Relaxed structures from a DFT study of these cases:
- bulk polar (Pca21) Hf0.5Zr0.5O2; ordered alloy, stress-free
- bulk bcc Mo; stress-free
- a shorted capacitor of polar (Pca21) Hf0.5Zr0.5O2 (001) between Mo(110) electrodes; 8 cation planes thick, ordered alloy, bcc Mo strained to fit the film, abrupt single-domain model

They can include metastable forms, forms that only their symmetry keeps from distorting, and reference structures, such as a clean host or a free molecule. Many lattices were held, and may come from another functional. Learned potentials proposed many of the starting structures, and made any amorphous part.

A periodic stack of film and electrode (24 Hf, 55 Mo, 3 N, 93 O and 24 Zr atoms), relaxed in r2SCAN+rVV10 with its third lattice vector free:
199
Lattice="5.2453 0 0 0.0046 15.1053 0 -1.0011 -3.3578 31.5534" pbc="T T T"
Hf 5.137 4.996 0.046
O 0.812 1.583 0.578
O 3.426 5.985 0.641
O 3.42 11.025 0.651
O 0.794 11.618 0.733
O 3.493 0.97 0.77
O 0.854 6.581 0.827
O 1.453 3.952 1.087
O 4.042 8.581 1.145
O 4.086 3.602 1.2
O 1.403 9.063 1.162
O 4.044 13.615 1.167
O 1.402 14.106 1.167
Hf 0.202 2.566 2.42
Zr 2.787 4.997 2.449
Zr 2.811 10.035 2.439
Zr 2.823 -0.099 2.487
Hf 0.195 7.68 2.481
Hf 0.199 12.68 2.452
O 1.955 1.625 3.139
O 4.59 0.93 3.215
O 4.552 5.989 3.185
O 1.931 6.665 3.232
O 4.579 11.008 3.197
O 1.958 11.715 3.181
O 3.851 3.618 3.701
O 1.203 3.971 3.663
O 3.87 8.65 3.713
O 1.238 9.036 3.726
O 3.894 13.659 3.724
O 1.245 14.054 3.719
Hf -0.134 -0.087 5.002
Zr 2.489 2.611 4.974
Hf -0.145 4.961 4.968
Zr 2.483 7.658 5.012
Hf -0.148 9.993 4.998
Zr 2.487 12.674 5.008
O 3.343 0.899 5.671
O 0.724 1.615 5.703
O 3.359 5.947 5.698
O 0.721 6.645 5.732
O 3.346 10.964 5.7
O 0.713 11.686 5.705
O 4.064 3.593 6.24
O 1.423 3.989 6.226
O 1.417 14.051 6.248
O 4.06 8.622 6.271
O 1.411 9.023 6.273
O 4.06 13.656 6.255
Zr 2.809 -0.064 7.517
Hf 0.2 2.631 7.502
Zr 2.815 4.98 7.518
Hf 0.201 7.66 7.537
Zr 2.823 9.994 7.546
Hf 0.191 12.681 7.519
O 4.587 0.932 8.208
O 1.954 1.655 8.204
O 4.582 5.968 8.247
O 1.951 6.681 8.245
O 4.587 10.983 8.243
O 1.964 11.72 8.186
O 3.886 3.603 8.779
O 1.24 3.998 8.779
O 3.891 8.618 8.818
O 1.245 9.027 8.823
O 3.883 13.667 8.77
O 1.242 14.061 8.762
Hf -0.142 -0.082 10.017
Zr 2.486 2.629 10.04
Hf -0.136 4.967 10.049
Zr 2.483 12.663 10.037
Zr 2.47 7.671 10.097
Hf -0.159 9.977 10.084
O 3.339 0.901 10.688
O 3.346 5.939 10.743
O 3.314 10.935 10.723
O 0.683 11.71 10.696
O 0.714 1.619 10.76
O 0.719 6.649 10.819
O 1.397 -1.05 11.268
O 4.065 3.601 11.321
O 1.418 3.992 11.316
O 4.053 13.663 11.283
O 4.036 8.603 11.375
O 1.391 9.035 11.377
Zr 2.79 -0.07 12.509
Hf 0.184 12.667 12.536
Hf 0.212 2.622 12.557
Zr 2.813 5.015 12.57
Hf 0.207 7.678 12.639
Zr 2.831 10.019 12.643
O 1.986 11.785 13.127
O 1.982 1.667 13.227
O 4.632 10.931 13.193
O 4.552 0.944 13.257
O 4.583 5.96 13.337
O 1.991 6.729 13.302
O 3.846 -1.436 13.795
O 1.227 -1.017 13.783
O 3.893 3.604 13.86
O 1.268 4.014 13.861
O 3.934 8.603 13.943
O 1.251 9.071 13.946
Hf -0.201 -0.132 15.014
Zr 2.476 2.614 15.102
Hf -0.164 4.877 15.098
Zr 2.394 12.708 15.078
Zr 2.44 7.787 15.204
Hf -0.206 10.04 15.187
O 3.164 10.888 15.488
O 0.554 11.854 15.544
O 0.8 1.536 15.643
O 0.915 6.478 15.766
O 3.551 1.099 15.961
O 3.637 6.208 16.055
O 3.897 -1.423 16.304
O 1.287 -0.908 16.327
O 3.964 3.647 16.434
O 1.282 3.85 16.431
O 3.88 8.727 16.528
O 1.216 8.994 16.533
Hf -0.136 7.315 17.384
Hf 0.056 2.261 17.451
Hf 0.124 12.855 17.511
Zr 2.798 -0.055 17.614
Zr 2.649 4.957 17.583
Zr 2.707 10.237 17.616
O 4.627 11.011 17.846
O 2.034 12.165 17.761
O 1.676 6.679 18.248
N -0.501 0.348 18.503
N 1.925 1.771 18.536
N 4.292 5.823 18.689
Mo 3.693 1.827 19.847
Mo 1.148 0.298 19.893
Mo 3.066 7.254 19.921
Mo 1.957 12.598 19.894
Mo 4.183 -1.114 20.034
Mo 1.156 3.104 20.033
Mo 0.717 5.74 19.954
Mo -0.462 11.241 19.993
Mo 3.631 4.408 20.122
Mo 0.078 8.64 20.205
Mo 2.444 9.844 20.295
Mo 0.514 -1.749 22.128
Mo 2.871 -0.368 22.131
Mo 0.013 1.006 22.169
Mo 2.415 2.338 22.173
Mo -0.38 3.725 22.206
Mo 2.042 5.121 22.208
Mo 4.41 6.471 22.196
Mo 1.517 7.776 22.232
Mo 0.99 10.654 22.245
Mo 3.378 11.995 22.198
Mo 3.903 9.203 22.26
Mo 4.309 -1.069 24.349
Mo 1.928 -2.412 24.372
Mo 1.464 0.288 24.356
Mo 3.871 1.657 24.365
Mo 1.023 3.035 24.398
Mo 3.409 4.395 24.378
Mo 0.558 5.756 24.404
Mo 2.954 7.14 24.41
Mo 0.088 8.522 24.384
Mo 2.441 9.914 24.385
Mo -0.436 11.322 24.368
Mo 0.028 0.942 26.538
Mo 1.475 7.822 26.548
Mo 1.023 10.594 26.535
Mo 0.517 -1.739 26.579
Mo 2.907 -0.425 26.595
Mo 2.421 2.317 26.563
Mo -0.403 3.745 26.605
Mo 1.973 5.096 26.607
Mo 4.342 6.451 26.612
Mo 3.898 9.225 26.55
Mo 3.382 11.987 26.568
Mo 1.109 2.968 28.611
Mo 2.419 9.81 28.561
Mo -0.322 11.328 28.586
Mo 3.922 1.674 28.671
Mo 2.891 7.241 28.679
Mo 2.003 -2.549 28.817
Mo 4.195 -1.235 28.832
Mo 1.445 0.165 28.765
Mo 3.391 4.283 28.842
Mo 0.546 5.933 28.793
Mo -0.031 8.499 28.787
O 0.342 1.604 30.035
O 3.139 0.357 30.167
O 2.393 5.807 30.163
O -0.271 10.088 30.291
O 2.324 10.96 30.329
O -0.358 4.966 30.384
Zr 1.595 -0.823 31.53
Zr 1.455 4.289 31.478
Hf 4.088 6.639 31.499
Zr 1.443 9.347 31.473
Hf 4.076 11.625 31.455

A periodic stack of film and electrode (24 Hf, 55 Mo, 3 N, 93 O and 24 Zr atoms), relaxed in r2SCAN+rVV10 with its third lattice vector free:
199
Lattice="5.2453 0 0 0.0046 15.1053 0 -0.1197 -0.7317 31.6867" pbc="T T T"
Hf 4.971 15.054 -0.001
O 0.806 6.671 0.624
O 3.309 0.968 0.674
O 0.682 1.654 0.678
O 3.424 6.03 0.658
O 0.86 11.618 0.692
O 3.497 11.047 0.91
O 4.003 3.6 1.036
O 1.404 14.049 1.011
O 1.369 4.055 1.187
O 4.047 8.642 1.195
O 1.431 8.994 1.194
O 4.039 13.632 1.204
Hf 0.129 2.615 2.441
Hf 0.174 12.605 2.428
Zr 2.729 15.016 2.439
Zr 2.8 4.992 2.453
Hf 0.195 7.659 2.452
Zr 2.801 9.962 2.537
O 4.504 0.922 3.149
O 4.586 5.945 3.145
O 1.863 1.614 3.15
O 1.935 6.667 3.165
O 1.912 11.667 3.21
O 4.566 10.993 3.29
O 1.164 14.021 3.65
O 3.833 3.585 3.66
O 1.201 3.971 3.704
O 3.874 8.589 3.747
O 3.811 13.662 3.705
O 1.209 8.995 3.752
Hf 5.047 -0.105 4.955
Zr 2.43 2.586 4.974
Hf 5.079 4.935 4.976
Zr 2.452 7.622 5.026
Hf 5.082 9.962 5.044
Zr 2.459 12.653 4.996
O 3.309 5.895 5.649
O 3.3 0.871 5.651
O 0.669 1.594 5.674
O 0.68 6.625 5.708
O 3.318 10.946 5.721
O 0.705 11.647 5.757
O 4.02 3.557 6.22
O 1.374 3.96 6.236
O 4.033 13.633 6.245
O 1.381 14.036 6.222
O 4.02 8.588 6.284
O 1.383 8.988 6.282
Zr 2.78 -0.087 7.512
Hf 0.156 2.596 7.502
Zr 2.78 4.934 7.513
Hf 0.165 7.627 7.541
Hf 0.167 12.678 7.525
Zr 2.782 9.981 7.554
O 4.555 0.889 8.195
O 1.925 1.637 8.165
O 4.55 5.924 8.207
O 1.936 6.664 8.191
O 4.548 10.983 8.263
O 1.914 11.684 8.254
O 3.851 3.562 8.764
O 1.205 3.975 8.769
O 3.856 8.606 8.808
O 1.212 9.002 8.805
O 3.853 13.639 8.781
O 1.214 14.044 8.778
Hf 5.06 -0.097 10.042
Zr 2.43 2.595 10.044
Hf 5.057 4.927 10.04
Zr 2.443 7.613 10.067
Hf 5.077 9.966 10.059
Zr 2.46 12.672 10.071
O 3.274 0.849 10.668
O 0.649 1.628 10.694
O 3.285 5.888 10.697
O 0.645 6.66 10.712
O 3.341 10.962 10.795
O 0.699 11.644 10.814
O 3.994 3.556 11.301
O 1.351 3.985 11.303
O 4.023 8.61 11.336
O 1.376 9.003 11.339
O 4.027 13.627 11.319
O 1.374 14.038 11.307
Zr 2.783 -0.052 12.57
Hf 0.158 2.619 12.563
Zr 2.78 4.93 12.587
Hf 0.161 7.622 12.58
Zr 2.787 9.96 12.592
Hf 0.185 12.68 12.589
O 1.955 1.696 13.142
O 4.605 0.85 13.152
O 4.571 5.898 13.196
O 1.952 6.712 13.163
O 1.941 11.687 13.275
O 4.488 11.054 13.515
O 3.862 3.535 13.837
O 1.21 4.005 13.845
O 3.909 13.649 13.836
O 1.263 14.035 13.825
O 3.87 8.612 13.87
O 1.227 9.025 13.888
Hf 5.048 -0.056 15.051
Zr 2.381 2.632 15.111
Hf 5.005 4.924 15.102
Zr 2.393 7.544 15.106
Zr 2.563 12.669 15.079
Hf 5.072 9.889 15.156
O 3.209 0.83 15.524
O 0.593 1.674 15.591
O 3.176 5.791 15.578
O 0.567 6.687 15.677
O 1.038 11.464 15.805
O 1.354 13.944 16.256
O 3.903 3.513 16.401
O 1.197 4.034 16.416
O 3.888 8.595 16.372
O 3.809 11.213 16.359
O 3.998 13.732 16.44
O 1.309 8.924 16.505
Hf 0.19 12.557 17.368
Zr 2.683 0.025 17.536
Hf 0.092 2.598 17.595
Zr 2.737 4.759 17.689
Hf 0.044 7.64 17.655
Zr 2.749 9.88 17.685
O 2.006 1.914 17.857
O 4.573 0.779 17.954
O 4.086 6.138 18.058
O 1.447 6.304 18.426
O 1.665 11.45 18.418
O 1.142 13.999 18.68
Mo 2.001 2.241 19.999
Mo 4.714 0.814 20.056
Mo 1.272 7.667 20.149
Mo 0.673 10.302 20.056
Mo 4.335 3.543 20.171
Mo 1.402 4.896 20.15
Mo 3.991 6.302 20.174
Mo 3.666 9.003 20.165
Mo 3.01 11.783 20.162
Mo 0.004 13.119 20.296
Mo 2.4 14.509 20.316
Mo 1.03 0.122 22.305
Mo 3.423 1.488 22.267
Mo 0.582 2.833 22.268
Mo 2.936 4.23 22.282
Mo 0.103 5.608 22.285
Mo 2.497 6.973 22.295
Mo 4.914 8.332 22.322
Mo 2.025 9.728 22.311
Mo 4.422 11.062 22.316
Mo 1.538 12.409 22.336
Mo 3.915 13.828 22.337
Mo 2.023 2.16 24.448
Mo 4.398 3.538 24.443
Mo 4.861 0.784 24.493
Mo 1.542 4.919 24.468
Mo 3.915 6.284 24.498
Mo 1.048 7.639 24.488
Mo 3.433 9.006 24.497
Mo 0.581 10.374 24.503
Mo 2.984 11.778 24.517
Mo 0.117 13.13 24.508
Mo 2.486 14.526 24.494
Mo 3.514 1.482 26.628
Mo 0.586 2.867 26.601
Mo 2.918 4.213 26.623
Mo 1.127 0.14 26.687
Mo 0.065 5.56 26.674
Mo 2.457 6.953 26.708
Mo 4.854 8.341 26.718
Mo 1.974 9.712 26.679
Mo 4.394 11.064 26.686
Mo 1.568 12.502 26.696
Mo 3.967 13.872 26.733
Mo 5.007 0.869 28.848
Mo 2.169 2.289 28.777
Mo 4.486 3.509 28.817
Mo 3.819 6.183 28.816
Mo 0.927 7.574 28.817
Mo 3.086 11.77 28.807
Mo 0.149 13.165 28.816
Mo 2.684 -0.427 28.947
Mo 1.573 4.955 28.887
Mo 3.259 9.021 28.871
Mo 0.598 10.527 28.884
O 0.889 -0.5 30.113
N 4.087 10.47 30.097
N 0.843 3.092 30.184
N 3.663 13.24 30.2
O 4.157 7.649 30.334
O 1.44 8.935 30.325
Zr 2.251 1.905 31.632
Hf 5.04 4.268 31.649
Zr 2.417 6.923 31.615
Hf 4.962 9.287 31.638
Zr 2.506 11.846 31.638
